Relaxed structures: amorphous Al30Zn29In24Si17 oxide

A learned potential made each cell by melting and quenching, and DFT then relaxed it at 0 K.

A cell of the glass, with its volume free (Al12In10O59Si7Zn12), relaxed in r2SCAN+rVV10:
100
Lattice="10.6968 0 0 0 10.6968 0 0 0 10.6968" pbc="T T T"
O 5.221 0.299 0.235
O 10.159 7.994 0.35
O 1.581 10.305 0.4
O 10.464 4.562 0.565
O 7.617 7.2 0.798
Zn 1.279 8.182 0.798
O 2.885 4.025 1.177
Zn 9.198 0.628 1.28
In 7.509 3.728 1.417
In 9.609 6.291 1.366
O 5.733 2.389 1.545
O 7.602 10.265 1.459
O 5.463 8.534 1.63
Zn 1.01 3.675 1.728
O 2.893 7.706 1.667
Si 1.231 0.208 1.847
Al 7.212 8.618 1.754
O 5.624 4.85 1.951
Zn 6.096 0.512 2.12
O 0.787 1.753 2.097
Al 4.418 3.58 2.064
O 8.585 2.178 2.297
O 10.58 10.11 2.394
O 8.324 5.215 2.661
O 2.558 10.604 2.788
O 0.07 7.238 2.94
O 8.257 8.27 3.139
In 3.992 8.739 3.095
Al 9.96 8.763 3.365
O 3.863 2.689 3.467
O 0.529 4.051 3.595
In 6.427 5.827 3.563
O 4.99 0.098 3.749
In 9.918 2.465 3.815
Al 3.428 1.048 3.852
O 5.647 7.64 4.335
In 0.03 5.8 4.414
O 4.399 5.321 4.606
O 3.122 7.944 4.841
Zn 7.279 8.576 4.774
O 7.53 10.634 4.886
Zn 4.908 3.579 5.013
O 10.176 9.365 4.994
O 6.868 4.428 5.069
Al 5.908 0.344 5.312
O 2.685 0.721 5.372
O 10.154 1.129 5.385
O 8.923 6.114 5.418
Zn 0.999 10.552 5.39
Al 4.439 6.767 5.581
O 9.188 3.459 5.715
O 5.464 1.941 5.908
O 0.68 7.078 5.881
Si 8.179 4.743 5.955
Al 8.949 10.342 5.954
Si 2.104 7.783 6.129
O 8.157 8.688 6.506
O 5.275 9.875 6.471
O 1.922 9.235 6.834
Al 9.786 2.223 6.882
O 3.036 6.733 6.95
O 5.606 6.687 6.914
Zn 3.49 10.461 6.908
O 0.744 2.545 7.273
In 9.581 7.166 7.345
O 8.769 0.783 7.358
O 3.393 2.979 7.424
O 8.11 5.056 7.533
Al 5.035 2.433 7.551
In 6.416 8.426 7.639
Si 2.079 2.311 8.079
O 5.985 3.783 8.065
O 10.234 8.999 8.21
Zn 4.921 5.462 8.277
O 2.389 0.723 8.358
O 0.104 5.807 8.374
O 9.16 2.88 8.554
Zn 1.843 6.464 8.631
O 5.283 1.104 8.654
Al 7.622 3.842 8.775
O 7.902 7.443 8.949
Al 8.44 1.105 9.102
O 4.947 9.053 9.115
In 1.207 9.822 9.055
O 7.271 10.258 9.196
Zn 10.506 4.197 9.347
O 1.806 3.15 9.54
O 3.249 5.4 9.495
Si 5.676 10.435 9.484
O 2.272 8.067 9.656
Zn 9.106 9.093 9.815
O 5.6 6.5 9.875
O 7.277 2.32 9.994
O 9.655 0.366 10.13
O 4.411 3.16 10.098
Si 7.192 6.52 10.096
Si 3.063 3.981 10.236
O 7.72 4.96 10.205
Al 5.58 1.995 10.476
In 4.136 7.769 10.695

A cell of the glass, with its volume free (Al12In10O59Si7Zn12), relaxed in r2SCAN+rVV10:
100
Lattice="10.8477 0 0 0 10.8477 0 0 0 10.8477" pbc="T T T"
O 8.974 0.845 0.141
Zn 6.995 1.118 0.211
Zn 0.552 9.481 0.197
O 5.916 10.468 0.386
O 3.559 3.451 0.691
In 7.575 6.637 0.824
O 9.236 5.298 0.947
Zn 4.308 7.321 0.867
Al 9.837 2.122 1.014
Si 1.61 0.923 1.245
O 6.171 2.601 1.289
O 6.11 7.914 1.492
O 0.781 6.236 1.573
O 1.274 10.254 1.659
O 6.662 5.076 1.843
O 9.348 7.594 1.814
O 0.475 1.916 1.923
Al 5.946 9.605 1.893
O 3.078 1.233 1.964
Al 4.474 2.427 2.082
In 2.455 4.902 2.097
Si 10.061 6.119 2.112
O 8.852 2.76 2.32
Al 7.297 3.537 2.404
O 3.684 6.553 2.447
O 4.285 9.542 2.557
O 7.279 10.011 2.945
O 4.192 3.862 3.214
Zn 8.885 8.966 3.191
O 5.086 1.23 3.37
O 10.045 5.244 3.435
Zn 5.512 5.368 3.413
Al 3.671 0.133 3.481
O 1.649 3.853 3.703
In 10.493 3.251 3.79
In 4.232 7.982 3.912
O 10.588 9.642 3.955
O 6.886 3.687 4.137
O 2.162 0.015 4.323
O 5.858 6.908 4.46
O 9.013 7.468 4.454
In 6.49 0.091 4.64
Al 3.127 3.895 4.686
Si 0.63 10.77 4.727
O 10.796 1.412 4.845
O 4.595 10.096 5.08
O 7.941 1.423 5.17
O 3.215 5.551 5.273
Si 7.631 2.999 5.39
In 10.502 8.189 5.642
O 9.146 3.547 5.663
In 7.46 7.311 5.737
O 3.153 8.087 5.702
O 7.57 9.449 5.877
O 3.467 2.858 5.954
Si 2.722 6.623 6.347
O 0.444 10.069 6.271
Zn 9.644 1.584 6.372
O 1.087 6.727 6.466
Al 4.05 9.382 6.601
O 6.836 3.098 6.871
O 6.132 0.591 7.106
O 6.856 5.896 7.108
O 9.384 7.386 7.242
Al 6.835 9.873 7.379
O 5.487 8.722 7.485
O 1.662 1.665 7.634
Al 3.146 2.597 7.591
Zn 10.669 5.917 7.655
Zn 8.063 4.539 7.771
O 3.419 6.579 7.818
Si 6.124 1.977 7.935
O 2.953 9.777 7.911
O 9.928 1.156 8.201
In 1.093 10.622 8.182
O 10.012 4.243 8.287
O 4.637 2.293 8.394
In 5.554 6.56 8.513
O 7.762 10.013 8.847
O 2.523 3.731 8.916
Zn 9.161 8.013 9.03
Zn 3.068 8.21 9.019
In 0.538 2.66 9.054
O 7.019 2.058 9.292
Al 9.122 0.134 9.381
O 10.365 9.65 9.425
O 4.924 4.834 9.724
O 7.816 4.777 9.723
O 10.562 6.298 9.727
O 7.453 7.494 9.776
O 4.697 7.827 9.965
Si 3.435 4.318 10.144
Al 9.546 4.79 10.089
Zn 6.295 9.044 10.054
O 1.382 1.058 10.441
Zn 6.384 3.735 10.427
O 1.744 8.153 10.363
O 10.342 3.316 10.679
O 2.552 5.571 10.729
Al 1.13 6.598 10.711

A cell of the glass, with its volume free (Al13In9O59Si7Zn12), relaxed in r2SCAN+rVV10:
100
Lattice="10.8666 0 0 0 10.8666 0 0 0 10.8666" pbc="T T T"
Si 5.527 5.875 0.122
O 6.692 4.657 0.238
O 10.726 10.195 0.2
O 4.709 10.65 0.263
O 1.81 2.047 0.467
O 8.499 8.831 0.71
Si 9.251 10.298 0.73
O 3.236 8.182 0.884
O 5.951 1.863 1.154
Zn 2.552 6.423 1.165
O 9.144 5.707 1.381
O 4.571 5.796 1.434
Al 6.91 3.393 1.5
O 1.856 10.731 1.693
O 8.56 2.866 1.862
Zn 9.084 7.521 2.135
In 3.678 9.678 2.261
O 9.327 10.859 2.278
In 2.316 1.851 2.42
Al 5.795 0.73 2.678
In 9.825 4.35 2.719
Zn 0.471 9.903 2.746
O 3.316 3.736 2.778
O 10.793 8.066 2.797
O 5.857 9.829 2.781
O 0.679 3.36 2.931
O 6.284 4.227 2.862
Al 4.651 4.805 2.863
Al 8.706 1.467 2.976
O 1.818 6.088 3.049
O 4.128 0.905 3.116
O 7.075 1.414 3.619
Al 1.887 4.416 3.568
O 7.759 7.524 3.698
O 2.387 8.914 3.717
Al 1.259 7.539 3.911
Zn 6.779 5.895 3.953
O 4.752 5.794 4.315
O 1.931 1.514 4.444
O 9.577 2.005 4.394
O 9.884 5.227 4.603
In 6.659 9.357 4.711
O 0.046 10.515 4.778
Al 0.278 1.416 5.001
Zn 3.662 0.797 5.118
Zn 9.17 7.414 5.102
O 2.281 4.439 5.263
O 7.45 4.664 5.301
O 0.156 7.935 5.356
Zn 3.392 8.886 5.423
Al 3.493 5.682 5.538
O 4.796 10.065 5.504
O 2.596 7.161 5.645
In 7.759 1.974 5.791
O 7.683 10.804 5.842
Si 8.967 4.849 5.909
Si 0.225 9.439 5.987
O 7.849 8.381 6.286
O 0.555 1.9 6.679
Zn 2.196 3.206 6.709
O 9.14 3.454 6.729
Zn 6.097 4.628 6.733
O 1.747 9.567 6.668
O 6.146 2.734 6.81
O 9.064 6.165 6.83
O 3.332 1.554 6.981
O 4.188 5.21 7.04
O 10.083 9.681 7.186
Al 8.339 9.973 7.301
Zn 2.04 7.644 7.482
O 6.392 6.345 7.683
Al 7.905 7.234 7.73
In 1.722 0.456 7.881
Zn 4.876 2.086 8.008
O 8.534 0.811 8.085
Al 4.739 6.368 8.246
In 10.25 2.654 8.349
O 3.903 7.921 8.282
O 1.894 3.972 8.489
O 1.066 6.653 8.658
O 7.641 8.974 8.673
O 0.453 1.232 9.314
Si 1.117 5.206 9.292
O 6.289 1.1 9.414
O 10.488 4.505 9.388
O 8.46 6.756 9.421
Si 7.919 1.32 9.481
O 2.37 10.423 9.625
O 8.397 2.862 9.65
O 4.587 5.521 9.744
O 4.255 2.323 9.905
In 3.793 9.02 10.002
Al 7.651 8.106 10.209
Zn 2.655 3.367 10.291
In 8.719 4.954 10.322
Si 5.201 1.241 10.648
Al 1.248 0.414 10.79
O 8.289 0.451 10.79
O 1.828 5.157 10.78
O 6.164 7.364 10.796

A cell of the glass, with its volume free (Al12In10O59Si7Zn12), relaxed in r2SCAN+rVV10:
100
Lattice="10.6935 0 0 0 10.6935 0 0 0 10.6935" pbc="T T T"
O 1.35 7.905 0.09
O 1.934 3.032 0.155
In 3.049 9.162 0.224
O 9.95 0.003 0.463
O 0.36 5.293 0.493
Al 1.912 6.288 0.729
O 3.793 7.208 0.972
In 6.505 10.456 0.998
In 2.881 1.438 1.148
O 10.228 2.729 1.082
O 7.32 2.264 1.152
Al 8.05 6.251 1.187
O 6.378 6.717 1.318
Al 0.98 3.863 1.546
O 9.182 7.656 1.464
O 5.011 1.046 1.919
Si 5.084 7.401 1.976
O 2.195 5.199 2.064
O 5.362 8.99 2.128
O 2.692 10.188 2.063
Al 9.636 0.163 2.203
O 5.072 3.963 2.223
Al 5.962 2.477 2.265
O 8.101 5.095 2.515
O 7.943 10.449 2.454
In 8.834 3.146 2.571
O 2.179 2.65 2.699
Si 9.878 7.953 2.918
O 10.478 9.486 2.993
O 10.673 4.07 3.219
O 0.403 7.008 3.291
O 4.781 6.663 3.41
O 9.884 1.397 3.501
In 3.364 4.329 3.489
In 4.225 10.327 3.465
In 6.313 5.093 3.584
O 6.924 2.713 3.803
Zn 0.836 2.448 4.064
O 8.667 7.927 4.053
Zn 7.425 9.682 4.118
Al 0.346 5.51 4.204
Zn 0.972 9.83 4.477
O 4.515 1.531 4.76
O 5.639 9.419 4.75
O 1.888 5.01 4.882
O 2.677 10.334 4.888
O 4.886 4.199 4.995
Zn 5.376 7.468 5.131
Al 5.777 2.674 5.191
O 6.972 6.312 5.154
O 9.691 5.82 5.281
Zn 9.345 1.084 5.407
Si 8.496 6.868 5.405
O 1.654 2.188 5.747
O 7.937 10.584 5.729
Al 3.058 1.127 5.762
O 0.042 10.418 6.106
O 9.31 2.708 6.444
O 4.205 8.129 6.462
Zn 2.452 4.965 6.644
Zn 5.04 9.924 6.559
O 8.421 7.851 6.666
O 6.573 2.872 6.786
Al 8.117 9.505 7.074
O 3.933 0.641 7.176
Zn 0.529 2.833 7.2
O 1.933 6.799 7.325
Si 8.111 3.26 7.424
O 4.28 5.717 7.434
O 8.196 4.847 7.588
Si 3.542 7.171 7.555
Si 0.124 10.382 7.736
O 2.712 3.526 7.949
O 6.536 9.593 7.866
In 4.834 3.683 8.086
O 0.367 1.203 8.321
O 9.303 9.977 8.294
O 1.058 9.307 8.432
O 0.213 4.062 8.829
Zn 7.2 5.892 8.778
O 8.239 2.52 8.918
Al 1.398 7.635 8.865
Zn 4.064 0.707 9.035
O 3.32 7.948 8.978
O 10.371 7.059 9.078
O 5.988 7.345 9.142
Si 6.3 8.902 9.325
O 5.136 2.173 9.498
Al 1.922 4.042 9.452
O 5.825 4.717 9.61
Al 10.075 5.426 9.707
O 2.624 5.586 9.908
In 9.99 1.835 9.972
Zn 4.551 6.149 10.018
O 2.611 0.317 10.15
O 5.156 9.797 10.111
Zn 6.731 3.056 10.178
In 9.762 8.783 10.22
O 8.442 5.575 10.336
O 7.598 9.157 10.307

A cell of the glass, with its volume free (Al12In10O58Si7Zn11), relaxed in r2SCAN+rVV10:
98
Lattice="10.6945 0 0 0 10.6945 0 0 0 10.6945" pbc="T T T"
Si 1.309 0.289 0.043
Zn 5.059 2.224 0.011
O 6.371 5.807 0.028
Al 2.669 6.558 0.181
O 7.354 8.514 0.294
O 2.767 10.242 0.274
O 6.77 3.169 0.381
O 1.17 7.452 0.517
O 0.176 9.875 0.452
O 0.937 4.43 0.657
In 5.363 7.454 1.001
O 1.067 1.496 1.089
Zn 2.413 3.032 1.076
Si 6.665 4.625 1.158
Al 9.92 4.383 1.332
O 8.342 10.671 1.278
O 3.733 6.025 1.441
O 4.052 1.846 1.55
O 8.169 5.044 1.673
In 9.908 1.066 1.989
Al 7.873 9.019 2.032
O 4.616 8.947 2.284
In 3.756 0.065 2.365
O 5.665 4.518 2.382
O 9.823 3.039 2.476
In 0.599 7.655 2.507
O 9.284 8.02 2.477
O 10.264 5.675 2.576
O 6.932 7.293 2.555
O 2.677 3.932 2.774
Al 8.531 6.388 2.881
Al 4.086 5.107 2.982
Zn 1.106 4.863 3.492
O 7.185 9.741 3.518
O 1.905 6.564 3.65
O 10.171 0.094 3.798
O 2.058 0.671 3.77
In 5.721 8.319 4.014
O 7.698 2.085 4.102
O 4.377 6.642 4.084
O 1.432 8.914 4.074
O 4.718 0.947 4.199
In 2.767 2.558 4.427
In 9.137 3.526 4.423
Zn 8.236 0.27 4.492
Zn 5.907 2.624 4.52
O 8.43 5.638 4.532
Si 0.915 10.413 4.504
O 4.361 3.908 4.628
Al 2.839 7.673 4.669
O 0.854 3.476 4.821
O 3.882 9.265 5.051
Si 4.257 0.102 5.517
O 6.787 7.798 5.719
Zn 4.313 5.52 5.818
Al 7.52 6.237 5.927
O 0.713 10.504 6.107
O 6.243 5.121 6.215
O 2.928 6.821 6.243
O 3.245 1.175 6.267
O 6.345 2.496 6.523
O 9.295 3.173 6.474
O 5.551 10.6 6.541
O 8.64 10.552 6.46
Zn 0.413 3.659 6.648
O 10.251 8.018 6.83
Zn 7.249 9.251 6.755
Zn 8.124 1.755 7.079
Al 10.163 9.78 7.116
Si 6.062 3.891 7.281
O 8.24 6.419 7.524
O 4.468 4.179 7.604
O 0.181 5.628 7.634
Zn 1.899 7.009 7.734
Si 9.755 6.827 7.792
O 1.774 3.418 7.981
Si 5.348 10.6 8.192
In 2.917 1.502 8.311
O 3.867 9.954 8.349
O 7.021 4.051 8.536
O 6.619 9.7 8.608
Al 3.203 4.259 8.736
O 9.777 9.584 8.846
O 5.144 1.332 8.918
O 1.575 8.509 8.878
O 8.21 1.533 9.07
O 1.262 0.759 9.198
O 2.42 5.699 9.314
In 0.45 4.476 9.397
O 9.756 7.07 9.469
Al 3.062 9.107 9.617
Al 7.896 3.123 9.684
In 8.174 10.325 9.929
O 3.387 3.05 9.959
Al 0.166 8.49 9.974
Zn 7.869 6.844 10.052
O 3.896 7.737 10.215
O 9.325 3.963 10.288

A cell of the glass, with its volume free (Al12In10O59Si7Zn12), relaxed in r2SCAN+rVV10:
100
Lattice="10.6598 0 0 0 10.6598 0 0 0 10.6598" pbc="T T T"
Zn 8.571 8.691 0.07
Al 2.762 9.803 0.062
O 7.555 4.131 0.193
O 10.293 7.927 0.157
In 8.275 2.065 0.354
Zn 3.099 6.88 0.391
O 4.416 5.305 0.506
O 6.817 9.055 0.565
O 10.394 1.342 0.709
O 1.423 6.034 0.763
O 3.965 8.544 0.861
Zn 1.732 4.151 1.21
Si 0.145 6.871 1.296
O 9.522 5.869 1.377
O 1.599 10.041 1.414
O 7.219 0.791 1.724
Si 0.723 0.715 1.85
Si 7.05 9.84 1.952
Si 4.82 5.322 2.136
O 1.839 1.829 2.22
In 7.947 4.884 2.335
O 6.268 6.015 2.294
O 8.705 2.96 2.375
O 8.499 9.222 2.369
O 3.747 6.447 2.725
Zn 4.599 8.222 2.66
O 0.511 7.496 2.775
O 4.618 3.926 2.937
O 1.67 4.348 3.102
O 5.937 9.542 3.057
O 10.641 0.103 3.167
Zn 1.516 9.157 3.266
In 7.371 1.985 3.536
Al 1.941 2.705 3.712
Al 9.269 9.892 3.751
O 3.41 9.197 3.864
O 5.416 1.751 3.978
Zn 4.71 0.022 4.161
O 8.898 5.398 4.156
In 2.489 5.864 4.279
Zn 10.001 6.993 4.348
O 6.638 3.807 4.547
O 0.495 2.457 4.624
Si 4.924 3.307 4.612
Zn 10.354 4.169 4.587
O 8.116 0.294 4.651
O 3.279 2.622 4.827
O 9.527 8.723 4.991
O 4.284 4.876 5.26
O 0.691 5.849 5.323
O 1.299 9.126 5.303
Al 2.986 9.023 5.608
O 3.509 7.154 5.68
O 3.565 0.116 5.945
In 7.641 5.046 5.869
O 5.922 9.953 5.915
Si 7.401 10.525 6.075
O 6.153 6.619 6.164
O 5.118 2.761 6.345
Si 4.622 6.093 6.323
Zn 0.408 2.041 6.439
Al 10.567 9.297 6.352
Al 3.576 1.803 6.507
O 9.716 3.721 6.546
O 8.734 6.537 6.848
O 10.368 0.318 7.018
O 7.527 1.207 7.045
O 8.293 9.546 7.051
In 10.646 5.937 7.349
Al 4.72 9.993 7.323
O 3.32 8.851 7.393
O 2.169 2.498 7.452
Al 6.21 2.336 7.748
In 7.24 7.737 7.701
O 0.447 8.201 7.686
O 7.247 3.862 7.837
O 4.53 5.609 7.898
O 4.733 0.999 7.99
Al 8.913 0.412 8.125
Al 8.996 3.601 8.135
O 1.939 6.003 8.07
Al 2.174 7.768 8.164
O 5.771 9.038 8.398
In 2.956 4.224 8.549
O 9.427 2.05 8.906
O 9.903 4.822 8.988
O 4.763 3.205 9.198
O 6.724 1.621 9.54
In 0.856 1.809 9.542
O 7.229 6.646 9.503
Zn 0.308 9.269 9.497
O 9.159 10.068 9.52
O 1.678 10.653 9.488
In 5.975 4.924 9.626
Al 4.962 1.475 9.725
O 2.276 8.248 9.817
O 1.908 3.427 10.165
Zn 8.772 5.694 10.226
Zn 5.26 9.09 10.193
O 4.183 0.244 10.606
